Relaxed surfaces of ZrGa11O18 (Cm)

Miller indices refer to the conventional cell with roughly a = 12.3 Å, b = 9.2 Å, c = 5.8 Å, beta = 103.8°. A slab's termination, or an adsorbate's site, needn't be the most stable one. Unless it was free, the lattice is the bulk crystal's, which may come from another functional.

A (100) slab (22 Ga, 36 O and 2 Zr atoms), relaxed in r2SCAN with the first 24 atoms held:
60
Lattice="5.8838 0 0 0 9.2706 0 0 0 25.2843" pbc="T T F"
Ga 1.468 0 10.706
Ga 1.54 3.054 10.671
Ga 1.54 6.216 10.671
Ga 4.479 1.483 11.541
Zr 4.62 4.635 11.523
Ga 4.479 7.788 11.541
O 5.719 0 11.576
O 5.796 2.989 11.583
O 5.796 6.282 11.583
O 3.063 0 11.721
O 3.077 3.065 11.734
O 3.077 6.205 11.734
O 4.271 1.55 13.551
O 4.307 4.635 13.628
O 4.271 7.72 13.551
O 1.652 1.543 13.718
O 1.647 4.635 13.717
O 1.652 7.727 13.718
Ga 2.845 0 13.758
Ga 2.834 3.079 13.776
Ga 2.834 6.191 13.776
Ga 5.877 1.578 14.512
Ga 5.877 7.692 14.512
Ga 0.03 4.635 14.654
O 0.192 0 7.639
O 2.737 0 7.597
O 0.2 3.084 7.627
O 2.713 3.089 7.608
O 0.2 6.186 7.627
O 2.713 6.181 7.608
Ga 1.465 1.529 7.803
Ga 1.455 4.635 7.815
Ga 1.465 7.741 7.803
Ga 4.395 3.05 8.409
Ga 4.395 6.221 8.409
Ga 4.396 0 8.491
O 4.366 4.635 9.477
O 4.382 1.555 9.568
O 4.382 7.716 9.568
O 1.523 1.526 9.715
O 1.523 7.745 9.715
O 1.453 4.635 9.762
O 5.853 0 15.526
O 5.861 3.063 15.586
O 5.861 6.207 15.586
O 2.977 3.093 15.728
O 2.977 6.177 15.728
O 2.979 0 15.76
Ga 2.953 1.577 16.795
Ga 2.961 4.635 16.803
Ga 2.953 7.694 16.795
Zr 5.881 0 17.526
Ga 0.006 3.16 17.506
Ga 0.006 6.11 17.506
O 1.323 1.607 17.725
O 4.572 1.611 17.75
O 1.294 4.635 17.665
O 4.61 4.635 17.699
O 1.323 7.664 17.725
O 4.572 7.66 17.75

A (13-2) slab (55 Ga, 90 O and 5 Zr atoms), relaxed in r2SCAN with the first 36 atoms held:
150
Lattice="8.7941 0 0 0.989 17.6136 0 0 0 25.7306" pbc="T T F"
Ga 7.425 0.273 11.724
Ga 3.233 1.591 11.838
Ga 4.92 6.04 11.773
Ga 0.593 7.426 11.789
Ga 2.257 12.048 11.77
Ga 6.865 13.323 11.761
O 0.42 3.289 12.721
O 6.316 3.262 12.707
Ga 2.098 4.569 12.733
O 6.607 9.155 12.714
Ga 8.278 10.453 12.749
O 1.025 14.913 12.693
O 4.043 14.956 12.743
Ga 5.7 16.322 12.748
O 0.189 0.341 12.773
Ga 7.692 4.615 12.832
O 6.454 6.132 12.809
O 0.786 8.95 12.837
O 3.734 9.142 12.833
O 3.828 11.979 12.777
O 3.192 0.082 12.94
O 3.344 3.089 12.888
O 0.564 5.929 12.906
O 3.47 5.95 12.946
Ga 5.156 10.548 12.917
O 0.865 11.817 12.95
O 6.768 11.828 12.914
O 6.917 14.814 12.864
O 6.07 0.076 12.952
Zr 2.439 16.334 12.976
Ga 0.295 1.841 13.901
Ga 4.903 3.116 13.892
Ga 6.452 7.679 13.855
Ga 3.947 13.446 13.904
Ga 8.415 14.832 13.92
Ga 2.26 8.997 13.969
Ga 9.59 16.287 7.244
Ga 5.353 13.797 8.34
O 3.333 3.137 8.402
O 6.647 6.11 8.448
O 3.966 12.217 8.409
O 6.612 12.302 8.424
O 6.899 14.851 8.422
O 0.14 0.214 8.509
O 6.161 0.277 8.528
O 0.47 6.168 8.52
O 3.493 6.103 8.6
O 0.689 8.78 8.581
O 0.823 12.036 8.566
O 3.211 0.097 8.677
Zr 4.458 1.604 8.706
O 0.946 14.599 8.729
O 3.816 14.725 8.749
Ga 7.646 1.59 8.809
O 6.242 2.912 8.817
O 8.854 3.154 8.787
Ga 5.081 7.231 8.82
Ga 2.01 7.293 8.784
Ga 7.982 7.542 8.77
O 3.584 8.566 8.776
O 6.448 8.662 8.817
Ga 2.403 13.237 8.794
Ga 8.195 13.32 8.813
Ga 7.898 4.781 8.924
Ga 3.288 4.517 9.533
Ga 0.614 10.415 9.468
Ga 6.862 16.354 9.526
Ga 1.646 0.086 9.554
Ga 5.282 11.616 9.572
O 4.828 4.621 10.633
O 2.174 10.625 10.573
O 5.369 13.293 10.624
O 8.391 16.385 10.641
O 1.736 1.548 10.745
O 4.705 1.743 10.737
O 7.642 1.764 10.733
Ga 0.526 3.072 10.672
O 2.083 7.456 10.733
O 7.944 7.549 10.713
Zr 3.401 8.986 10.745
Ga 6.687 8.959 10.718
O 8.328 13.5 10.687
O 2.421 13.559 10.72
Ga 0.85 14.93 10.701
Ga 4.055 14.866 10.657
Ga 6.114 3.185 10.779
O 1.928 4.382 10.818
O 7.737 4.405 10.82
O 5.056 7.573 10.771
O 5.18 10.306 10.826
O 8.055 10.369 10.783
O 5.503 16.13 10.827
O 2.511 16.207 10.778
Ga 3.719 6.089 14.795
O 5.614 16.549 14.821
Ga 6.294 0.126 14.86
O 4.708 1.602 14.924
O 7.62 1.565 14.939
O 2.046 4.707 14.9
O 7.829 4.759 14.865
O 8.004 7.773 14.863
O 5.318 10.562 14.883
O 8.236 10.646 14.891
Ga 1.116 11.9 14.906
O 5.438 13.344 14.95
O 8.309 13.323 14.941
O 2.397 13.41 14.866
Ga 3.12 0.377 14.987
O 1.808 1.803 14.99
O 5.073 7.445 14.981
O 2.248 7.471 14.982
Ga 6.709 11.896 14.958
O 2.667 16.625 14.966
O 4.814 4.542 15.074
Zr 0.471 6.146 15.134
O 2.348 10.441 15.1
O 8.585 16.246 15.082
Ga 8.137 9.19 16.113
Ga 1.86 3.265 16.172
Ga 3.909 10.507 16.169
Ga 1.289 16.576 16.276
Ga 7.392 4.334 16.647
Ga 5.352 16.136 16.683
O 6.183 0.361 16.796
Ga 5.31 7.557 16.846
O 1.042 12.358 16.84
Ga 2.568 13.575 16.757
O 3.528 0.19 16.894
Ga 7.766 1.573 16.857
Ga 4.79 1.656 16.864
O 8.925 3.262 16.945
O 3.729 6.306 16.911
Ga 2.241 7.765 16.941
O 6.854 12.236 16.906
Ga 5.322 13.345 16.865
Zr 8.318 13.733 16.948
Ga 4.654 4.617 16.965
O 0.874 6.355 17.028
O 3.825 8.871 17.085
O 3.877 12.128 17.091
O 4.071 14.739 17.055
O 1.222 14.924 17.133
O 6.272 2.912 17.191
O 3.496 3.145 17.163
O 6.643 14.902 17.24
O 0.222 0.376 17.338
O 6.209 5.625 17.312
O 6.825 8.549 17.279
O 0.772 8.943 17.255
Ga 8.347 7.844 18.644

A (20-1) slab (33 Ga, 54 O and 3 Zr atoms), relaxed in r2SCAN with the first 30 atoms held:
90
Lattice="8.7941 0 0 -3.9076 7.8782 0 0 0 28.2887" pbc="T T F"
Ga 1.268 1.071 12.264
Ga 4.49 6.267 12.264
Ga 2.958 3.62 12.377
O -2.745 7.157 12.821
O 2.839 1.848 12.908
O 4.493 4.514 12.908
O -0.124 1.893 13.141
O 5.779 1.87 13.111
O -1.398 4.474 13.129
O 1.508 4.519 13.135
O 0.257 7.142 13.129
O 3.135 7.148 13.141
Ga 7.289 0.933 14.13
Ga 0.136 3.539 14.131
Ga 1.776 6.184 14.131
Ga 4.167 1.125 14.152
Ga 5.73 3.646 14.152
Zr -1.485 6.376 14.255
O 5.618 0.146 15.163
O 2.745 0.235 15.243
O 4.354 2.754 15.176
O 7.252 2.781 15.163
O 5.896 5.315 15.243
O 0.12 5.38 15.237
O 8.591 0.126 15.401
O 1.382 2.799 15.422
O 2.993 5.396 15.422
Ga 1.271 1.072 16.025
Ga 2.941 3.63 15.988
Ga 4.491 6.263 16.025
Ga -1.359 4.607 7.363
Ga 0.156 7.049 7.363
O -1.287 2.749 7.858
O 1.851 7.81 7.858
O 0.234 5.309 8.1
Ga 6.061 1.695 8.253
O 2.877 0.014 8.524
O 8.691 0.064 8.477
O 1.611 2.601 8.47
O 4.536 2.641 8.545
O 3.272 5.279 8.47
O 6.153 5.295 8.524
Ga -0.009 1.844 9.173
Ga 3.23 7.067 9.173
Zr 1.596 4.465 9.281
Ga -2.548 7.035 9.35
Ga 3.034 1.706 9.372
Ga 4.707 4.402 9.372
O 6.959 1.138 9.999
O 1.356 0.945 10.469
O 0.058 3.472 10.456
O 4.643 6.243 10.469
O 1.802 6.284 10.456
O 3.094 3.535 10.569
O -1.225 6.214 10.747
O 4.238 0.978 10.754
O 5.893 3.647 10.754
Ga 5.763 1.88 11.2
Ga -1.305 4.436 11.161
Ga 0.332 7.076 11.161
Ga 5.517 0.19 17.02
Ga 7.168 2.851 17.02
Ga 0.096 5.395 17.105
O 7.067 1.071 17.583
O -0.04 3.624 17.646
O 1.622 6.304 17.646
O 2.884 3.666 17.848
O 1.273 1.021 17.866
O 4.538 6.284 17.866
O 4.389 0.899 18.37
O 6.032 3.547 18.37
O -1.123 6.151 18.363
Ga 1.243 2.932 18.947
Ga 2.812 5.462 18.947
Zr 8.37 0.263 19.058
Ga 2.614 0.233 19.188
Ga 4.151 2.88 19.238
Ga 5.839 5.433 19.188
O 1.306 4.644 19.839
O 2.59 2.013 19.897
O -0.309 2.102 19.92
O 4.234 4.664 19.897
O 2.866 7.221 19.92
O -2.835 7.213 19.96
Ga 5.27 0.347 20.093
Ga 6.918 3.003 20.093
Ga -0.215 5.588 20.092
O 5.436 2.083 20.606
O -1.725 4.72 20.624
O -0.109 7.326 20.624

A (11-2) slab (44 Ga, 72 O and 4 Zr atoms), relaxed in r2SCAN with the first 42 atoms held:
120
Lattice="7.7678 0 0 3.3371 15.1523 0 0 0 26.3033" pbc="T T F"
Ga 3.694 3.34 11.348
Ga 7.102 12.28 11.259
Ga 6.921 4.026 11.619
O 4.057 7.943 11.589
O 10.24 13.05 11.62
O 7.115 10.462 11.683
O 5.396 2.84 11.805
Ga 5.623 9.203 11.817
O 2.2 0.332 11.899
O 8.457 5.374 11.855
Ga 5.503 1.031 12.203
Ga 8.808 9.928 12.218
O 5.907 5.639 12.527
Ga 1.01 1.713 12.56
O 8.988 8.13 12.632
O 4.437 10.602 12.616
O 7.22 0.568 12.729
Ga 7.393 6.998 12.714
O 2.563 3.04 12.804
O 7.379 13.19 12.833
Ga 2.982 7.736 13.108
Ga 10.676 13.953 13.195
O 6.241 8.367 13.446
O 7.681 3.306 13.494
O 3.14 5.912 13.533
Ga 6.197 14.591 13.502
O 4.625 13.375 13.618
O 4.404 0.767 13.719
Zr 1.493 4.699 13.802
O 9.226 10.892 13.762
Ga 4.866 5.39 14.063
Ga 4.795 11.602 14.152
O 1.821 1.053 14.394
O 8.005 6.159 14.425
Ga 8.023 12.288 14.423
O 4.88 3.572 14.488
Ga 3.387 2.312 14.621
O 6.498 11.102 14.609
O 3.301 8.594 14.703
O 9.558 13.636 14.659
Ga 6.572 3.037 15.022
Ga 6.604 9.293 15.007
O 4.183 4.011 7.469
O 6.23 12.001 7.667
Ga 5.514 8.011 7.808
O 1.037 2.031 7.909
O 7.013 7.029 8.018
Zr 2.403 3.362 8.22
O 8.71 14.454 8.218
O 2.66 9.496 8.271
Ga 5.963 10.349 8.346
Ga 7.197 13.333 8.334
Ga 5.463 3.847 8.663
O 5.971 2.084 8.778
O 6.304 14.916 8.909
O 1.353 4.717 9.002
O 7.706 9.797 8.951
Ga 9.342 10.747 9.024
O 4.416 7.194 9.099
O 2.823 12.203 9.149
Ga 4.565 0.801 9.167
Ga 7.704 1.66 9.304
Ga 7.817 7.964 9.33
O 3.444 2.412 9.737
Ga 3.262 8.573 9.715
O 3.439 15.022 9.742
O 8.146 12.443 9.78
Ga 9.695 13.792 9.806
O 6.141 4.826 10.013
O 1.693 7.46 9.963
O 4.927 10.009 10.026
Ga 5.148 14.653 10.305
Ga 1.833 5.715 10.412
O 5.184 0.03 10.735
Ga 5.115 6.37 10.686
O 5.424 12.847 10.667
O 3.549 5.118 10.835
O 9.97 10.157 10.828
O 8.066 2.581 10.936
O 6.67 7.653 10.931
Zr 3.78 11.607 10.891
O 6.766 1.251 15.348
O 6.955 13.829 15.279
Ga 5.206 0.078 15.419
O 2.333 3.797 15.384
Ga 9.917 9.974 15.399
O 5.138 6.406 15.527
O 3.58 11.423 15.519
O 8.299 8.858 15.639
Ga 0.736 0.868 15.969
Ga 8.523 7.037 16.038
O 4.042 1.386 16.154
O 8.69 11.567 16.342
O 7.037 4.16 16.389
O 2.45 6.478 16.411
Ga 3.884 7.76 16.441
O 4.196 14.195 16.365
O 5.558 9.221 16.513
Zr 10.255 13.11 16.801
Ga 5.92 13.649 16.893
Ga 2.711 4.712 17.063
Ga 5.834 5.556 17.085
O 2.99 9.358 17.083
Ga 4.256 10.739 17.231
O 9.006 14.631 17.22
O 5.881 11.816 17.337
O 1.02 1.862 17.386
O 7.333 6.739 17.377
O 4.453 4.342 17.541
Ga 7.439 10.863 17.483
Ga 4.236 0.738 17.965
Ga 8.015 3.386 17.971
O 4.864 7.12 18.007
Ga 6.349 8.191 18.008
O 3.247 12.011 18.148
O 6.42 14.59 18.309
O 1.591 4.482 18.391
Ga 5.058 2.888 18.578
O 7.31 9.559 18.668
O 6.603 3.551 19.093

A (131) slab (55 Ga, 90 O and 5 Zr atoms), relaxed in r2SCAN with the first 48 atoms held:
150
Lattice="8.7941 0 0 -3.8975 14.4942 0 0 0 26.8142" pbc="T T F"
O 0.211 1.59 11.546
O 6.127 1.6 11.539
O 3.124 1.906 11.502
O 1.881 6.446 11.516
O 4.773 6.421 11.543
O -1.059 6.643 11.46
O -2.36 11.256 11.497
O 0.545 11.258 11.543
O 3.53 11.481 11.499
O 0.457 4.558 12.731
O -0.843 9.329 12.742
O 4.933 9.313 12.679
O 3.682 14.237 12.747
O 6.279 4.322 12.817
O 3.355 4.575 12.756
O 2.03 9.149 12.789
O -2.139 13.999 12.767
O 0.809 14.173 12.848
Ga -0.939 7.462 13.118
Ga 3.527 12.409 13.12
Ga 3.229 2.755 13.176
Ga 5.033 5.719 13.332
Ga 0.814 10.553 13.35
Ga 0.457 0.892 13.351
Ga 1.832 5.717 13.44
Ga 6.128 0.903 13.544
Zr -2.448 10.463 13.56
Ga -0.956 3.904 13.731
Ga 3.528 8.699 13.744
Ga -0.664 13.541 13.804
O 4.801 2.25 14.049
O 1.838 2.027 14.133
O 7.74 2.053 14.105
O 3.499 6.863 14.086
O 6.404 6.864 14.132
O 0.595 7.088 14.089
O -0.705 11.701 14.128
O 2.173 11.69 14.136
O 5.086 12.007 14.091
O 0.42 0.182 15.345
O 6.316 0.164 15.321
O 1.998 4.919 15.268
O 5.016 4.936 15.331
O 0.748 9.843 15.336
O -0.905 4.755 15.378
O 3.721 9.605 15.357
O -2.126 9.779 15.438
O -0.553 14.423 15.407
Ga -0.06 1.731 7.36
O 3.625 13.061 7.48
O 2.925 3.612 7.563
O 0.082 3.902 7.634
O -0.911 8.206 7.55
O 5.954 3.628 7.705
O 4.82 8.804 7.682
O 0.593 13.58 7.754
O 2.297 8.318 7.874
O -1.954 13.046 7.853
Zr 7.256 4.867 8.294
Ga -2.251 9.125 8.322
Ga -0.268 12.077 8.333
Ga 2.375 14.073 8.286
Ga 2.833 0.153 8.415
Ga 1.676 4.633 8.365
Ga 4.009 7.328 8.423
Ga 4.379 3.143 8.472
Ga 0.587 7.895 8.501
Ga 3.18 9.912 8.46
Ga 5.078 12.716 8.464
O 5.867 6.502 8.845
O 1.733 11.11 8.839
O 7.262 1.043 8.949
O 1.487 1.341 8.876
O 4.27 1.322 9.006
O 0.369 6.072 9.01
O -1.129 10.631 8.96
O 3.1 5.921 9.058
O 4.699 10.954 9.064
O 4.632 3.878 10.236
O 7.538 4.223 10.216
O 0.52 8.722 10.211
O 3.503 8.864 10.178
O -0.769 13.546 10.178
O 2.12 13.644 10.234
O 5.057 13.559 10.179
O 1.668 4.078 10.265
O 6.352 8.913 10.278
Ga 1.567 2.23 10.476
Ga 2 11.799 10.519
Ga 6.175 7.053 10.569
Ga 7.716 0.457 10.683
Ga 3.401 5.233 10.811
Ga -0.764 10.025 10.769
Ga 4.824 10.163 10.845
Zr 4.467 0.458 10.923
Ga 0.252 5.32 10.924
Ga 6.15 3.462 11.179
Ga 2.021 8.275 11.156
Ga -2.292 13.089 11.162
Ga 4.975 3.09 15.691
Ga 0.587 8.014 15.707
Ga 5.249 12.868 15.772
Ga 2.091 1.29 15.942
Ga 6.588 6.108 15.96
Ga 2.419 10.946 15.961
Ga 7.685 1.294 16.102
Ga -0.708 11.049 16.116
Ga 1.004 14.057 16.337
Ga 0.59 4.357 16.377
Zr 3.324 6.03 16.356
Ga 5.172 9.235 16.452
O 3.483 2.493 16.595
O -0.906 7.432 16.609
O 3.866 12.047 16.626
O 0.948 12.202 16.562
O -1.98 12.378 16.591
O 0.61 2.497 16.699
O 6.474 2.674 16.651
O 5.087 7.38 16.657
O 2.103 7.647 16.681
O 2.172 0.5 17.809
O 7.974 0.522 17.837
O 0.886 5.343 17.85
O 6.792 5.335 17.792
O 2.245 10.264 17.866
O -0.497 10.395 17.865
O 5.061 0.384 17.984
O 3.963 5.525 18.121
O 5.42 9.99 18.093
Ga 6.504 3.578 18.34
Ga -0.517 6.461 18.287
Ga 3.773 1.769 18.353
Ga 2.024 8.476 18.436
Ga 4.299 11.591 18.436
Ga -1.747 13.122 18.367
Ga 1.023 11.665 18.482
Ga -1.424 9.058 18.583
Zr 0.614 1.888 18.728
Ga 4.861 7.097 18.678
Ga 2.732 14.319 18.943
O 0.291 8.044 18.986
O 4.952 3.028 19.118
O 2.677 12.467 19.098
O -3.339 12.788 19.145
O -0.786 3.079 19.242
O 6.58 7.546 19.185
O -0.222 12.728 19.234
O 3.496 8.049 19.342
O 2.38 2.531 19.41
Ga 3.577 4.227 20.103

A (13-1) slab (44 Ga, 72 O and 4 Zr atoms), relaxed in r2SCAN with the first 49 atoms held:
120
Lattice="10.6103 0 0 4.8911 11.4395 0 0 0 26.0546" pbc="T T F"
Ga 7.604 0.56 10.991
Ga 9.513 5.589 11
Zr 4.285 1.856 11.118
Ga 4.124 9.379 11.109
O 8.541 3.825 11.184
O 13.703 7.64 11.175
O 8.194 11.409 11.205
O 5.924 0.542 11.809
O 11.07 4.365 11.765
O 5.654 8.176 11.78
Ga 10.08 2.566 11.891
Ga 4.644 6.398 11.903
Ga 9.813 10.188 11.91
Ga 12.025 7.747 11.999
Ga 1.599 0.019 12.061
Ga 6.887 3.921 12.058
O 8.856 1.096 12.218
O 3.421 4.852 12.182
O 8.565 8.729 12.188
O 1.009 1.67 12.705
O 6.17 5.486 12.706
O 11.339 9.299 12.709
O 9.23 5.998 12.938
O 14.499 9.754 12.991
O 4.152 2.147 13.116
O 6.91 2.713 13.481
O 12.169 6.595 13.477
O 6.654 10.331 13.523
Ga 8.647 7.623 13.647
Ga 13.859 11.361 13.65
Ga 3.511 3.796 13.71
Ga 5.42 8.825 13.719
Ga 5.75 1.175 13.828
Zr 10.802 5.092 13.837
O 9.82 3.206 13.924
O 4.448 7.061 13.904
O 9.61 10.876 13.895
O 1.831 3.778 14.528
O 6.976 7.6 14.484
O 12.171 11.412 14.499
Ga 11.439 1.984 14.629
Ga 5.987 5.802 14.61
Ga 11.161 9.634 14.623
Ga 7.932 10.983 14.718
Ga 8.116 3.255 14.78
Ga 13.405 7.157 14.777
O 10.191 0.525 14.907
O 4.762 4.332 14.937
O 9.938 8.088 14.902
O 2.017 3.194 7.344
Ga 12.194 4.981 7.273
O 11.668 11.383 7.646
O 9.303 7.487 8.009
Ga 5.88 8.491 8.024
O 14.709 11.266 8.041
O 4.981 3.034 8.089
Ga 6.064 1.467 8.32
Ga 3.046 2.236 8.389
Zr 13.098 10.228 8.361
O 7.326 4.51 8.48
O 2.111 0.54 8.648
Ga 8.44 6.027 8.564
O 12.287 8.294 8.593
O 4.212 8.695 9.139
Ga 0.341 0.57 9.228
O 4.516 0.88 9.191
Ga 5.59 4.449 9.188
O 9.778 4.841 9.187
Ga 10.52 8.115 9.201
O 12.82 5.52 9.311
Ga 3.14 7.115 9.323
Ga 8.745 3.253 9.371
O 7.146 9.23 9.425
Ga 8.283 10.718 9.386
O 7.517 1.767 9.513
O 4.847 5.994 9.91
O 10.225 2.143 9.977
O 9.882 9.746 9.984
O 2.762 2.825 10.262
O 7.943 6.5 10.379
O 13.095 10.392 10.395
O 5.669 3.354 10.785
Ga 2.114 4.494 10.809
O 10.783 7.08 10.789
O 5.287 10.909 10.793
Ga 7.336 8.149 10.899
O 2.356 1.087 15.343
O 7.598 4.888 15.321
O 12.626 8.712 15.381
O 5.669 1.696 15.723
O 5.169 9.354 15.705
O 10.767 5.611 15.817
O 8.015 9.749 16.136
O 8.37 2.097 16.221
Ga 7.197 0.637 16.307
O 2.834 6.015 16.278
O 5.468 6.544 16.32
O 11.309 2.944 16.412
Ga 1.922 4.392 16.375
Ga 5.003 3.301 16.526
O 10.945 10.55 16.463
Ga 15.126 10.918 16.497
Ga 9.935 7.127 16.567
Zr 6.706 8.135 16.711
O 3.191 3.117 17.124
O 13.357 10.867 17.133
Ga 2.35 1.347 17.232
O 8.233 6.704 17.196
Ga 12.309 9.186 17.242
Ga 7.739 4.822 17.301
Ga 9.849 2.457 17.389
Ga 9.352 10.223 17.354
Ga 4.127 7.201 17.489
O 0.418 0.8 17.619
O 6.152 4.037 17.683
O 10.407 8.546 17.703
O 3.619 0.258 18.003
O 9.16 3.963 18.083
O 13.316 8.034 18.165
O 5.568 8.15 18.248

A (13-2) slab (55 Ga, 90 O and 5 Zr atoms), relaxed in r2SCAN with the first 36 atoms held:
150
Lattice="8.7941 0 0 0.989 17.6136 0 0 0 25.7682" pbc="T T F"
Ga 1.566 0.02 11.826
Ga 3.229 4.642 11.807
Ga 7.838 5.917 11.799
Ga 0.593 10.48 11.761
Ga 6.882 16.247 11.811
Ga 5.195 11.798 11.876
O 1.998 7.507 12.731
O 8.278 13.47 12.744
O 7.58 1.749 12.751
Ga 0.457 3.047 12.787
O 4.801 4.573 12.814
O 5.016 7.549 12.78
Ga 6.673 8.916 12.786
O 2.151 10.548 12.81
O 2.382 13.496 12.758
Ga 4.06 14.776 12.771
O 8.416 16.339 12.847
O 1.759 1.544 12.874
O 4.707 1.736 12.87
O 7.89 7.408 12.902
O 5.306 13.296 12.925
Ga 0.86 14.822 12.869
O 2.526 16.136 12.944
Ga 6.128 3.142 12.955
O 1.838 4.41 12.987
O 7.74 4.421 12.951
Zr 3.412 8.928 13.014
O 5.154 10.289 12.978
O 8.032 10.283 12.99
O 5.431 16.157 12.984
Ga 7.425 0.273 13.892
Ga 4.92 6.04 13.941
Ga 2.257 12.048 13.938
Ga 6.865 13.323 13.93
Ga 3.233 1.591 14.007
Ga 0.593 7.426 13.957
Ga 3.287 12.767 7.288
O 2.282 10.891 8.387
O 5.133 13.302 8.447
O 4.938 4.809 8.467
O 7.596 4.877 8.484
Ga 6.349 6.38 8.454
O 7.889 7.417 8.456
O 2.444 16.43 8.527
O 8.617 16.36 8.48
O 1.677 1.397 8.607
O 1.801 4.584 8.589
O 8.073 10.467 8.613
O 5.456 16.294 8.629
O 5.137 10.333 8.709
Ga 0.171 0.206 8.787
O 4.562 1.15 8.815
Ga 3.379 5.847 8.84
Ga 0.416 5.907 8.846
O 1.942 7.106 8.806
O 4.822 7.323 8.806
Ga 0.736 11.739 8.848
Zr 6.41 11.771 8.78
O 8.194 13.092 8.843
O 2.072 13.505 8.815
Ga 3.993 17.528 8.817
O 7.418 1.289 8.859
Ga 7.044 17.46 8.863
Ga 1.107 15.11 9.014
Ga 1.593 3.013 9.518
Ga 6.258 4.193 9.611
Ga 7.883 8.89 9.562
Ga 3.534 10.27 9.553
Ga 5.239 14.729 9.584
O 3.155 3.209 10.616
O 6.35 5.885 10.648
O 0.629 9.013 10.631
O 6.795 14.826 10.648
O 0.131 0.136 10.731
O 0.5 6.09 10.732
Ga 1.841 7.501 10.718
Ga 5.028 7.463 10.708
Ga 2.487 13.256 10.74
O 3.054 0.045 10.761
O 6.033 0.163 10.805
Ga 7.663 1.549 10.773
Zr 4.368 1.577 10.816
O 0.236 2.948 10.819
O 3.43 6.15 10.778
O 3.477 8.812 10.789
O 3.704 11.753 10.781
O 0.816 11.985 10.76
O 6.663 11.966 10.777
Ga 8.084 13.399 10.817
O 6.148 2.887 10.853
O 6.498 8.719 10.856
O 0.903 14.613 10.853
O 3.881 14.586 10.857
O 6.59 9.095 14.838
O 0.148 0.387 14.925
O 0.416 3.239 14.864
O 6.268 3.284 14.872
Ga 2.059 4.535 14.938
O 3.393 6.01 14.893
O 6.44 6.146 14.917
Ga 8.277 10.347 14.949
O 6.694 11.787 14.945
O 0.91 14.921 14.883
O 4.007 14.986 14.883
Ga 5.657 16.291 14.942
O 3.098 0.061 14.993
O 6.003 0.074 14.964
Ga 7.645 4.631 15.046
O 0.514 5.912 14.999
O 0.841 8.949 14.974
O 3.656 9.18 14.996
Ga 5.172 10.475 15.019
O 0.797 11.829 14.96
O 3.797 11.991 15.023
O 3.32 3.041 15.105
O 6.815 14.736 15.124
Zr 2.323 16.362 15.182
Ga 6.466 7.659 16.109
Ga 3.973 13.667 16.114
Ga 0.322 1.91 16.157
Ga 4.89 3.196 16.164
Ga 8.326 14.84 16.235
Ga 2.218 8.955 16.265
O 2.089 4.857 16.835
Ga 3.629 6.104 16.795
Ga 0.917 11.969 16.845
Ga 6.191 0.229 16.856
Ga 3.308 0.483 16.922
O 7.887 4.659 16.905
O 8.059 7.586 16.949
O 5.309 10.526 16.922
O 8.202 10.735 16.855
Ga 6.77 11.989 16.898
O 5.543 16.686 16.883
O 4.84 1.603 17.101
O 8.29 13.248 17.145
O 2.474 16.314 17.1
O 4.818 4.643 17.245
Zr 0.451 6.075 17.204
O 5.099 7.212 17.21
O 2.209 7.392 17.167
O 2.554 12.992 17.171
O 8.375 16.36 17.247
O 1.696 1.308 17.254
O 7.784 1.261 17.278
O 2.218 10.479 17.297
Ga 3.78 11.482 17.291
O 5.204 13.012 17.309
Ga 1.128 17.382 17.979
Ga 6.179 5.538 18.348

A (010) slab (33 Ga, 54 O and 3 Zr atoms), relaxed in r2SCAN:
90
Lattice="5.8838 0 0 2.9949 12.1012 0 0 0 27.5632" pbc="T T F"
Ga 1.969 0.913 7.531
O 6.216 1.762 7.527
O 2.899 5.942 7.621
O 5.8 6.222 7.628
O 2.667 10.186 7.628
Ga 6.956 11.012 7.639
O 3.171 2.398 7.65
O 5.564 9.771 7.698
Ga 2.898 4.207 8.011
Ga 5.837 7.967 7.998
Zr 4.875 1.924 8.899
Ga 3.98 10.19 8.914
Ga 5.93 5.197 9.105
Ga 2.896 7.015 9.077
O 4.444 4.021 9.226
O 4.549 12.07 9.169
O 7.266 12.075 9.223
O 1.551 4.088 9.331
O 7.215 8.009 9.301
O 4.377 8.176 9.283
Ga 1.599 1.037 10.688
O 5.838 1.929 10.744
O 3.024 6.017 10.691
O 3.152 10.223 10.695
Ga 7.372 10.998 10.735
O 3.113 2.14 10.751
Ga 2.842 4.088 10.814
O 5.846 6.068 10.771
Ga 5.976 8.02 10.758
O 5.859 9.949 10.893
Ga 4.531 1.91 12.234
Ga 5.9 4.913 12.21
Ga 3.064 7.051 12.187
O 7.349 7.974 12.21
O 4.559 8.159 12.245
Ga 4.377 10.262 12.186
O 7.388 12.087 12.238
O 1.577 0.075 12.258
O 4.313 3.93 12.257
O 1.65 4.09 12.303
Ga 1.5 1.121 13.782
O 5.731 1.951 13.782
O 3.096 2.117 13.782
Ga 2.897 4.113 13.782
O 5.85 5.917 13.782
O 3.052 6.088 13.782
Zr 6.102 7.981 13.782
O 5.868 10.073 13.782
O 3.21 10.201 13.782
Ga 7.46 11.097 13.782
O 1.577 0.075 15.305
Ga 4.531 1.91 15.33
O 4.313 3.93 15.306
O 1.65 4.09 15.261
O 4.559 8.159 15.318
O 7.388 12.087 15.325
Ga 5.9 4.913 15.354
Ga 3.064 7.051 15.376
O 7.349 7.974 15.353
Ga 4.377 10.262 15.378
Ga 2.842 4.088 16.75
O 5.859 9.949 16.67
O 5.838 1.929 16.819
O 3.113 2.14 16.812
O 5.846 6.068 16.792
Ga 5.976 8.02 16.806
Ga 7.372 10.998 16.829
Ga 1.599 1.037 16.875
O 3.024 6.017 16.873
O 3.152 10.223 16.868
O 1.551 4.088 18.233
O 4.444 4.021 18.337
O 7.215 8.009 18.263
O 4.377 8.176 18.28
O 7.266 12.075 18.34
O 4.549 12.07 18.395
Ga 5.93 5.197 18.458
Ga 2.896 7.015 18.487
Ga 3.98 10.19 18.65
Zr 4.875 1.924 18.664
Ga 2.898 4.207 19.552
Ga 5.837 7.967 19.566
O 3.171 2.398 19.913
O 2.899 5.942 19.942
O 5.8 6.222 19.935
O 5.564 9.771 19.865
O 2.667 10.186 19.935
Ga 6.956 11.012 19.924
Ga 1.969 0.913 20.033
O 6.216 1.762 20.036
